Relaxed surfaces of BaGd2CuO5 (Pnma)

Miller indices refer to the conventional cell with roughly a = 12.4 Å, b = 5.8 Å, c = 7.3 Å. A slab's termination, or an adsorbate's site, needn't be the most stable one. Unless it was free, the lattice is the bulk crystal's, which may come from another functional.

A (100) slab with H2O added as an adsorbate (8 Ba, 8 Cu, 16 Gd, 2 H and 41 O atoms), relaxed in r2SCAN with the first 24 atoms held:
75
Lattice="5.7213 7.2388 0 -5.7213 7.2388 0 0 0 26.4278" pbc="T T F"
O -2.829 4.754 6.777
O -0.068 4.77 6.781
O 2.892 4.756 6.778
O -0.069 12.005 6.779
Gd -1.446 2.968 6.945
Ba -4.251 7.201 6.873
Ba 1.471 7.201 6.873
O -1.694 7.999 6.924
O 4.028 7.999 6.923
Gd -1.446 10.207 6.945
Cu -1.443 5.677 7.773
Cu 4.278 5.676 7.772
Gd 1.416 4.358 8.429
Gd 1.415 11.596 8.428
O 0.179 2.379 8.501
O 0.178 9.618 8.502
O -2.727 9.928 8.816
O 2.993 9.926 8.814
O -2.845 6.218 9.141
O -0.007 6.245 9.09
O 2.877 6.218 9.142
O -0.006 13.484 9.086
Gd -1.429 8.048 9.343
Gd 4.293 8.048 9.342
Cu 1.474 2.014 9.991
Cu 1.477 9.254 9.997
O 1.349 4.193 10.756
Ba -1.447 11.387 10.843
O 1.346 11.431 10.758
Ba -1.452 4.146 10.858
Gd -4.304 6.484 11.019
Gd 1.423 6.483 11.024
O 0.055 1.216 11.123
O 0.059 8.443 11.116
O -2.915 8.43 11.156
O 2.813 8.438 11.169
O -2.819 6.001 12.763
O -0.06 6.019 12.785
O 2.92 6.016 12.767
O -0.044 13.286 12.797
Gd -1.434 7.988 12.874
Gd 4.293 8.004 12.909
Ba 1.408 3.107 13.083
Ba 1.423 10.354 13.105
O -1.409 3.041 13.203
O -1.396 10.28 13.158
Cu -1.43 12.465 13.937
Cu -1.453 5.213 13.954
Gd -4.273 6.403 14.543
Gd 1.432 6.407 14.546
O -2.915 8.273 14.72
O -0.006 0.963 14.848
O -0.002 8.214 14.78
O 2.815 8.256 14.779
O 2.834 4.659 15.219
O -2.886 4.706 15.275
O -0.071 4.743 15.331
O -0.041 11.977 15.312
Gd -1.462 10.093 15.479
Gd -1.48 2.869 15.557
Cu -4.315 8.844 16.066
Cu 1.418 8.809 16.095
Gd 1.435 4.251 16.996
O 1.477 6.488 17.029
Ba -1.206 7.202 17.023
O -3.898 6.553 17.122
O 0.004 9.585 17.119
O -2.941 9.692 17.101
Gd 1.247 11.464 17.132
O 0.049 2.457 17.155
Ba 4.074 7.18 17.169
O 2.726 9.724 17.176
H -4.327 7.049 17.828
O -0.366 12.487 18.485
H -0.77 11.895 19.127

A (100) slab with H2O added as an adsorbate (8 Ba, 8 Cu, 16 Gd, 2 H and 41 O atoms), relaxed in r2SCAN with the first 24 atoms held:
75
Lattice="5.7213 7.2388 0 -5.7213 7.2388 0 0 0 26.4278" pbc="T T F"
O -2.829 4.754 6.777
O -0.068 4.77 6.781
O 2.892 4.756 6.778
O -0.069 12.005 6.779
Gd -1.446 2.968 6.945
Ba -4.251 7.201 6.873
Ba 1.471 7.201 6.873
O -1.694 7.999 6.924
O 4.028 7.999 6.923
Gd -1.446 10.207 6.945
Cu -1.443 5.677 7.773
Cu 4.278 5.676 7.772
Gd 1.416 4.358 8.429
Gd 1.415 11.596 8.428
O 0.179 2.379 8.501
O 0.178 9.618 8.502
O -2.727 9.928 8.816
O 2.993 9.926 8.814
O -2.845 6.218 9.141
O -0.007 6.245 9.09
O 2.877 6.218 9.142
O -0.006 13.484 9.086
Gd -1.429 8.048 9.343
Gd 4.293 8.048 9.342
Cu 1.475 2.011 9.992
Cu 1.477 9.252 9.994
O 1.351 4.193 10.755
Ba -1.452 11.382 10.839
O 1.344 11.434 10.757
Ba -1.453 4.158 10.855
Gd -4.303 6.481 11.038
Gd 1.422 6.484 11.025
O 0.054 1.223 11.12
O 0.054 8.453 11.12
O -2.916 8.411 11.155
O 2.808 8.425 11.161
O -2.828 6.014 12.806
O -0.049 6.037 12.78
O 2.929 6.011 12.768
O -0.058 13.295 12.791
Gd -1.437 7.981 12.885
Gd 4.299 8.009 12.896
Ba 1.417 3.118 13.092
Ba 1.407 10.345 13.094
O -1.477 3.069 13.177
O -1.494 10.245 13.152
Cu -1.405 12.419 13.912
Cu -1.427 5.26 13.961
Gd -4.33 6.431 14.608
Gd 1.485 6.424 14.55
O 0.069 1.09 14.738
O 0.065 8.248 14.757
O 2.895 8.235 14.815
O -2.843 8.193 14.873
O 0.074 11.766 15.126
O 0.005 4.733 15.267
O 2.908 4.667 15.251
O -2.783 4.821 15.397
Gd -1.427 2.909 15.497
Gd -1.445 10.046 15.5
Cu -4.281 8.831 16.125
Cu 1.467 8.802 16.114
Gd 1.465 4.282 16.984
O -4.72 6.444 17.036
O 1.483 6.511 17.023
Gd 1.374 11.483 16.989
O 0.06 2.492 17.128
Ba -1.135 7.159 17.067
O 0.062 9.652 17.132
O 2.815 9.72 17.141
Ba 4.232 7.38 17.216
O -2.922 9.732 17.191
H -3.858 7.084 18.218
H -3.183 8.426 18.596
O -3.174 7.483 18.862

A (100) slab with H2O added as an adsorbate (8 Ba, 8 Cu, 16 Gd, 2 H and 41 O atoms), relaxed in r2SCAN with the first 24 atoms held:
75
Lattice="5.7213 7.2388 0 -5.7213 7.2388 0 0 0 26.4278" pbc="T T F"
O -2.829 4.754 6.777
O -0.068 4.77 6.781
O 2.892 4.756 6.778
O -0.069 12.005 6.779
Gd -1.446 2.968 6.945
Ba -4.251 7.201 6.873
Ba 1.471 7.201 6.873
O -1.694 7.999 6.924
O 4.028 7.999 6.923
Gd -1.446 10.207 6.945
Cu -1.443 5.677 7.773
Cu 4.278 5.676 7.772
Gd 1.416 4.358 8.429
Gd 1.415 11.596 8.428
O 0.179 2.379 8.501
O 0.178 9.618 8.502
O -2.727 9.928 8.816
O 2.993 9.926 8.814
O -2.845 6.218 9.141
O -0.007 6.245 9.09
O 2.877 6.218 9.142
O -0.006 13.484 9.086
Gd -1.429 8.048 9.343
Gd 4.293 8.048 9.342
Cu 1.478 2.017 9.996
Cu 1.472 9.258 9.998
Ba -1.451 4.137 10.84
O 1.339 4.192 10.756
O 1.358 11.433 10.762
Ba -1.451 11.389 10.855
Gd -4.292 6.483 11.032
Gd 1.412 6.482 11.016
O 0.06 1.209 11.113
O 0.052 8.464 11.128
O -2.908 8.443 11.168
O 2.807 8.425 11.153
O 2.909 6.003 12.743
O -2.797 6.043 12.785
O -0.081 6.047 12.774
O -0.036 13.28 12.791
Gd -1.434 8.027 12.916
Gd 4.292 7.978 12.86
Ba 1.422 3.118 13.114
Ba 1.402 10.343 13.117
O -1.43 3.007 13.168
O -1.424 10.318 13.212
Cu -1.434 5.17 13.896
Cu -1.423 12.466 13.927
Gd 1.404 6.44 14.524
Gd -4.252 6.423 14.583
O 0.004 0.992 14.844
O 2.846 8.236 14.751
O -2.908 8.324 14.794
O -0.006 8.264 14.816
O -2.892 4.557 15.144
O 0.043 4.55 15.175
O 2.929 4.824 15.311
O -0.054 12.022 15.349
Gd -1.467 2.795 15.493
Gd -1.487 10.148 15.577
Cu -4.271 8.759 16.156
Cu 1.387 8.78 16.178
Ba 4.156 6.93 16.798
O 1.466 6.585 16.898
O -4.082 6.494 16.969
Gd 1.5 11.511 16.995
Gd 1.227 4.423 17.055
O 2.802 9.673 17.135
Ba -1.411 7.233 17.248
O 0.034 9.762 17.177
O -3.074 9.854 17.182
O -0.015 2.107 17.322
H 0.319 1.98 18.214
O -0.771 4.876 18.182
H -1.231 4.092 18.496

A (100) slab with H2O added as an adsorbate (8 Ba, 8 Cu, 16 Gd, 2 H and 41 O atoms), relaxed in r2SCAN with the first 24 atoms held:
75
Lattice="5.7213 7.2388 0 -5.7213 7.2388 0 0 0 26.4278" pbc="T T F"
O -2.829 4.754 6.777
O -0.068 4.77 6.781
O 2.892 4.756 6.778
O -0.069 12.005 6.779
Gd -1.446 2.968 6.945
Ba -4.251 7.201 6.873
Ba 1.471 7.201 6.873
O -1.694 7.999 6.924
O 4.028 7.999 6.923
Gd -1.446 10.207 6.945
Cu -1.443 5.677 7.773
Cu 4.278 5.676 7.772
Gd 1.416 4.358 8.429
Gd 1.415 11.596 8.428
O 0.179 2.379 8.501
O 0.178 9.618 8.502
O -2.727 9.928 8.816
O 2.993 9.926 8.814
O -2.845 6.218 9.141
O -0.007 6.245 9.09
O 2.877 6.218 9.142
O -0.006 13.484 9.086
Gd -1.429 8.048 9.343
Gd 4.293 8.048 9.342
Cu 1.473 2.014 9.991
Cu 1.477 9.254 9.997
O 1.35 4.192 10.755
Ba -1.449 11.389 10.843
O 1.347 11.431 10.759
Ba -1.455 4.147 10.862
Gd -4.306 6.484 11.02
Gd 1.423 6.483 11.023
O 0.053 1.22 11.125
O 0.058 8.445 11.117
O -2.917 8.425 11.154
O 2.812 8.434 11.167
O -2.82 5.999 12.772
O -0.06 6.019 12.778
O 2.922 6.012 12.767
O -0.044 13.288 12.792
Gd -1.435 7.987 12.873
Gd 4.29 8.004 12.91
Ba 1.406 3.112 13.084
Ba 1.418 10.353 13.106
O -1.427 3.04 13.206
O -1.411 10.278 13.156
Cu -1.419 12.462 13.934
Cu -1.443 5.218 13.959
Gd -4.27 6.405 14.546
Gd 1.434 6.406 14.542
O -2.913 8.271 14.73
O -0.004 0.964 14.845
O -0.003 8.213 14.77
O 2.815 8.254 14.781
O 2.865 4.684 15.239
O -0.04 4.715 15.302
O -2.847 4.751 15.32
O 0.001 11.94 15.271
Gd -1.463 10.094 15.481
Gd -1.484 2.869 15.562
Cu 1.409 8.803 16.095
Cu -4.321 8.85 16.064
Gd 1.437 4.254 16.996
O 1.453 6.49 17.019
Ba -1.235 7.191 17.01
O -0.004 9.576 17.118
O -2.944 9.687 17.105
Gd 1.236 11.46 17.132
O 0.046 2.464 17.156
O -3.943 6.554 17.167
Ba 4.053 7.168 17.17
O 2.714 9.722 17.172
H -4.326 7.101 17.862
O -0.521 12.358 18.394
H -0.97 11.628 18.831

A (100) slab (8 Ba, 8 Cu, 16 Gd and 40 O atoms), relaxed in r2SCAN with the first 24 atoms held:
72
Lattice="5.7213 7.2388 0 -5.7213 7.2388 0 0 0 26.4278" pbc="T T F"
O -2.829 4.754 6.777
O -0.068 4.77 6.781
O 2.892 4.756 6.778
O -0.069 12.005 6.779
Gd -1.446 2.968 6.945
Ba -4.251 7.201 6.873
Ba 1.471 7.201 6.873
O -1.694 7.999 6.924
O 4.028 7.999 6.923
Gd -1.446 10.207 6.945
Cu -1.443 5.677 7.773
Cu 4.278 5.676 7.772
Gd 1.416 4.358 8.429
Gd 1.415 11.596 8.428
O 0.179 2.379 8.501
O 0.178 9.618 8.502
O -2.727 9.928 8.816
O 2.993 9.926 8.814
O -2.845 6.218 9.141
O -0.007 6.245 9.09
O 2.877 6.218 9.142
O -0.006 13.484 9.086
Gd -1.429 8.048 9.343
Gd 4.293 8.048 9.342
Cu 1.477 2.01 9.988
Cu 1.477 9.248 9.989
Ba -1.441 4.152 10.846
O 1.345 4.195 10.754
Ba -1.442 11.391 10.845
O 1.345 11.434 10.754
Gd -4.299 6.48 11.031
Gd 1.422 6.48 11.032
O 0.061 1.198 11.112
O 0.062 8.437 11.113
O -2.909 8.444 11.167
O 2.813 8.444 11.167
O -2.811 6.025 12.754
O -0.06 6.039 12.809
O 2.91 6.025 12.755
O -0.061 13.278 12.808
Gd -1.421 7.993 12.891
Gd 4.301 7.993 12.891
Ba 1.442 3.083 13.078
Ba 1.44 10.323 13.078
O -1.348 3.04 13.167
O -1.347 10.278 13.167
Cu -1.475 5.223 13.933
Cu -1.475 12.461 13.932
Gd -4.292 6.424 14.578
Gd 1.431 6.424 14.58
O 0.021 1.003 14.829
O -2.864 8.243 14.779
O 0.02 8.24 14.832
O 2.858 8.243 14.781
O -2.988 4.547 15.113
O 2.733 4.545 15.112
O -0.173 4.853 15.416
O -0.171 12.089 15.412
Gd -1.412 2.876 15.494
Gd -1.412 10.114 15.495
Cu -4.274 8.795 16.148
Cu 1.447 8.797 16.149
Gd 1.45 4.265 16.979
O -4.032 6.475 16.998
O 1.694 6.473 16.999
Gd 1.45 11.505 16.978
O 0.073 2.467 17.142
Ba -1.47 7.267 17.05
Ba 4.251 7.271 17.053
O -2.889 9.714 17.143
O 0.072 9.707 17.143
O 2.832 9.715 17.143

A (100) slab with NH3 added as an adsorbate (8 Ba, 8 Cu, 16 Gd, 3 H, 1 N and 40 O atoms), relaxed in r2SCAN with the first 24 atoms held:
76
Lattice="5.7213 7.2388 0 -5.7213 7.2388 0 0 0 26.4278" pbc="T T F"
O -2.829 4.754 6.777
O -0.068 4.77 6.781
O 2.892 4.756 6.778
O -0.069 12.005 6.779
Gd -1.446 2.968 6.945
Ba -4.251 7.201 6.873
Ba 1.471 7.201 6.873
O -1.694 7.999 6.924
O 4.028 7.999 6.923
Gd -1.446 10.207 6.945
Cu -1.443 5.677 7.773
Cu 4.278 5.676 7.772
Gd 1.416 4.358 8.429
Gd 1.415 11.596 8.428
O 0.179 2.379 8.501
O 0.178 9.618 8.502
O -2.727 9.928 8.816
O 2.993 9.926 8.814
O -2.845 6.218 9.141
O -0.007 6.245 9.09
O 2.877 6.218 9.142
O -0.006 13.484 9.086
Gd -1.429 8.048 9.343
Gd 4.293 8.048 9.342
Cu 1.477 2.012 9.99
Cu 1.477 9.25 9.99
Ba -1.44 4.153 10.847
O 1.345 4.194 10.756
Ba -1.441 11.389 10.848
O 1.344 11.432 10.755
Gd -4.299 6.479 11.029
Gd 1.423 6.48 11.031
O 0.062 1.199 11.113
O 0.063 8.438 11.113
O -2.908 8.445 11.168
O 2.813 8.446 11.168
O -2.81 6.02 12.749
O -0.058 6.04 12.811
O 2.909 6.027 12.755
O -0.064 13.273 12.805
Gd -1.418 7.993 12.889
Gd 4.301 7.996 12.891
Ba 1.44 3.077 13.081
Ba 1.447 10.327 13.08
O -1.354 3.044 13.173
O -1.34 10.279 13.172
Cu -1.473 5.224 13.936
Cu -1.479 12.458 13.932
Gd -4.294 6.423 14.572
Gd 1.435 6.425 14.58
O 0.021 1.009 14.821
O -2.859 8.241 14.775
O 0.023 8.239 14.835
O 2.858 8.246 14.782
O 2.727 4.538 15.107
O -2.969 4.572 15.136
O -0.172 4.859 15.423
O -0.192 12.102 15.428
Gd -1.419 2.879 15.505
Gd -1.409 10.112 15.501
Cu -4.274 8.786 16.161
Cu 1.449 8.8 16.155
Gd 1.454 4.261 16.975
O -4.073 6.516 16.962
O 1.704 6.463 17.006
Ba -1.479 7.227 16.992
Ba 4.29 7.231 17.004
Gd 1.435 11.534 17.019
O 0.069 2.467 17.149
O -2.886 9.71 17.149
O 0.068 9.692 17.157
O 2.835 9.7 17.158
H 2.285 10.162 19.224
H 0.686 10.211 19.422
N 1.524 10.78 19.512
H 1.647 11.061 20.475

A (100) slab with NH3 added as an adsorbate (8 Ba, 8 Cu, 16 Gd, 3 H, 1 N and 40 O atoms), relaxed in r2SCAN with the first 24 atoms held:
76
Lattice="5.7213 7.2388 0 -5.7213 7.2388 0 0 0 26.4278" pbc="T T F"
O -2.829 4.754 6.777
O -0.068 4.77 6.781
O 2.892 4.756 6.778
O -0.069 12.005 6.779
Gd -1.446 2.968 6.945
Ba -4.251 7.201 6.873
Ba 1.471 7.201 6.873
O -1.694 7.999 6.924
O 4.028 7.999 6.923
Gd -1.446 10.207 6.945
Cu -1.443 5.677 7.773
Cu 4.278 5.676 7.772
Gd 1.416 4.358 8.429
Gd 1.415 11.596 8.428
O 0.179 2.379 8.501
O 0.178 9.618 8.502
O -2.727 9.928 8.816
O 2.993 9.926 8.814
O -2.845 6.218 9.141
O -0.007 6.245 9.09
O 2.877 6.218 9.142
O -0.006 13.484 9.086
Gd -1.429 8.048 9.343
Gd 4.293 8.048 9.342
Cu 1.476 2.016 9.995
Cu 1.477 9.255 9.995
Ba -1.448 4.144 10.849
O 1.347 4.195 10.76
Ba -1.448 11.394 10.842
O 1.352 11.43 10.757
Gd -4.3 6.479 11.025
Gd 1.419 6.484 11.034
O 0.054 1.213 11.12
O 0.057 8.457 11.114
O -2.915 8.425 11.158
O 2.81 8.431 11.162
O -2.791 5.992 12.763
O -0.065 6.049 12.789
O 2.899 6.041 12.79
O -0.052 13.277 12.779
Gd -1.426 8.005 12.876
Gd 4.297 7.992 12.885
Ba 1.415 3.105 13.109
Ba 1.427 10.369 13.109
O -1.442 3.011 13.185
O -1.435 10.316 13.163
Cu -1.427 5.177 13.929
Cu -1.441 12.491 13.931
Gd -4.227 6.425 14.554
Gd 1.396 6.425 14.587
O 0.047 8.311 14.728
O 0.034 1.01 14.777
O -2.848 8.269 14.758
O 2.848 8.253 14.898
O 0.031 4.572 15.17
O -2.856 4.611 15.271
O 2.894 4.757 15.305
O -0.067 12.028 15.313
Gd -1.434 2.822 15.519
Gd -1.453 10.132 15.48
Cu 1.396 8.783 16.126
Cu -4.295 8.785 16.156
O -4.177 6.601 16.893
Gd 1.414 4.271 16.996
O 1.201 6.491 16.975
Ba 4.475 7.003 16.972
Ba -1.465 7.317 17.105
O 0.041 9.644 17.101
O -2.916 9.703 17.131
Gd 1.23 11.637 17.107
O 0.034 2.475 17.164
O 2.751 9.718 17.379
H 2.551 9.324 18.233
N -0.501 12.209 18.657
H -0.972 11.345 18.917
H -0.371 12.72 19.529

A (100) slab (8 Ba, 8 Cu, 16 Gd and 40 O atoms), relaxed in r2SCAN with the first 24 atoms held:
72
Lattice="5.7213 7.2388 0 -5.7213 7.2388 0 0 0 26.4278" pbc="T T F"
O -2.829 4.754 6.777
O -0.068 4.77 6.781
O 2.892 4.756 6.778
O -0.069 12.005 6.779
Gd -1.446 2.968 6.945
Ba -4.251 7.201 6.873
Ba 1.471 7.201 6.873
O -1.694 7.999 6.924
O 4.028 7.999 6.923
Gd -1.446 10.207 6.945
Cu -1.443 5.677 7.773
Cu 4.278 5.676 7.772
Gd 1.416 4.358 8.429
Gd 1.415 11.596 8.428
O 0.179 2.379 8.501
O 0.178 9.618 8.502
O -2.727 9.928 8.816
O 2.993 9.926 8.814
O -2.845 6.218 9.141
O -0.007 6.245 9.09
O 2.877 6.218 9.142
O -0.006 13.484 9.086
Gd -1.429 8.048 9.343
Gd 4.293 8.048 9.342
Cu 1.475 2.012 9.99
Cu 1.474 9.25 9.99
Ba -1.456 4.153 10.844
O 1.348 4.195 10.756
Ba -1.456 11.391 10.845
O 1.348 11.434 10.755
Gd -4.303 6.482 11.03
Gd 1.418 6.482 11.031
O 0.051 1.229 11.123
O 0.051 8.468 11.124
O -2.918 8.415 11.156
O 2.803 8.415 11.155
O -2.811 6.008 12.796
O 2.911 6.009 12.797
O -0.058 6.063 12.769
O -0.057 13.302 12.769
Gd -1.443 7.995 12.891
Gd 4.278 7.996 12.89
Ba 1.405 3.089 13.08
Ba 1.405 10.33 13.079
O -1.505 3.042 13.167
O -1.505 10.281 13.168
Cu -1.389 5.224 13.931
Cu -1.389 12.465 13.931
Gd -4.289 6.432 14.58
Gd 1.431 6.432 14.582
O 0.016 1.018 14.784
O -2.865 8.233 14.832
O 2.857 8.231 14.834
O 0.016 8.257 14.785
O 0.122 4.556 15.114
O 0.121 11.798 15.116
O -2.698 4.839 15.405
O 3.024 4.841 15.406
Gd -1.445 2.879 15.495
Gd -1.444 10.119 15.495
Cu -4.3 8.798 16.153
Cu 1.42 8.799 16.153
Gd 1.415 4.269 16.975
O -4.529 6.482 16.999
O 1.187 6.479 16.999
Gd 1.416 11.509 16.975
O 0.033 2.48 17.146
Ba -1.389 7.282 17.055
Ba 4.336 7.281 17.054
O -2.926 9.706 17.145
O 0.033 9.721 17.146
O 2.794 9.707 17.145
